Relaxed surfaces of ZnMg2O3 (Immm)

Miller indices refer to the conventional cell with roughly a = 3.0 Å, b = 9.0 Å, c = 4.2 Å. A slab's termination, or an adsorbate's site, needn't be the most stable one. Unless it was free, the lattice is the bulk crystal's, which may come from another functional.

A (130) slab (10 Mg, 15 O and 5 Zn atoms), relaxed in r2SCAN:
30
Lattice="4.223 0 0 -2.1115 6.3421 0 0 0 22.8255" pbc="T T F"
O 0 2.115 7.134
O 2.111 0.018 7.174
Mg 2.111 2.135 7.21
Zn 0 4.237 7.22
O 2.111 4.228 7.184
Mg 2.111 6.331 7.203
Mg 2.111 0.009 9.296
Zn 0 2.118 9.284
O 2.111 2.113 9.3
Mg 2.111 4.224 9.299
O 0 4.258 9.334
O 2.111 6.321 9.273
Zn 0 0 11.413
O 2.111 0 11.413
O 0 2.138 11.433
Mg 2.111 2.107 11.404
Mg 0 4.236 11.421
O 2.111 4.204 11.392
Mg 0 2.118 13.527
O 2.111 2.084 13.491
O 0 4.229 13.526
Zn 2.111 4.225 13.542
Mg 0 6.333 13.529
O 0 0.021 13.552
Mg 0 0.011 15.622
O 0 2.114 15.641
Zn 2.111 2.105 15.605
Mg 0 4.207 15.616
O 2.111 4.227 15.692
O 0 6.324 15.652

A (001) slab (10 Mg, 15 O and 5 Zn atoms), relaxed in r2SCAN:
30
Lattice="2.9918 0 0 0 8.9627 0 0 0 22.7659" pbc="T T F"
O 1.496 4.481 7.118
Zn 0 0 7.165
O 1.496 1.504 7.15
Mg 0 2.988 7.198
Mg 0 5.975 7.198
O 1.496 7.459 7.15
Zn 1.496 4.481 9.249
O 0 0 9.289
Mg 1.496 1.477 9.278
O 0 2.951 9.271
O 0 6.012 9.271
Mg 1.496 7.486 9.278
Zn 0 0 11.383
O 1.496 1.536 11.383
Mg 0 3.001 11.383
O 1.496 4.481 11.383
Mg 0 5.961 11.383
O 1.496 7.427 11.383
O 0 0 13.477
Mg 1.496 1.477 13.488
O 0 2.951 13.495
Zn 1.496 4.481 13.517
O 0 6.012 13.495
Mg 1.496 7.486 13.488
Zn 0 0 15.6
O 1.496 1.504 15.616
Mg 0 2.988 15.568
O 1.496 4.481 15.648
Mg 0 5.975 15.568
O 1.496 7.459 15.616
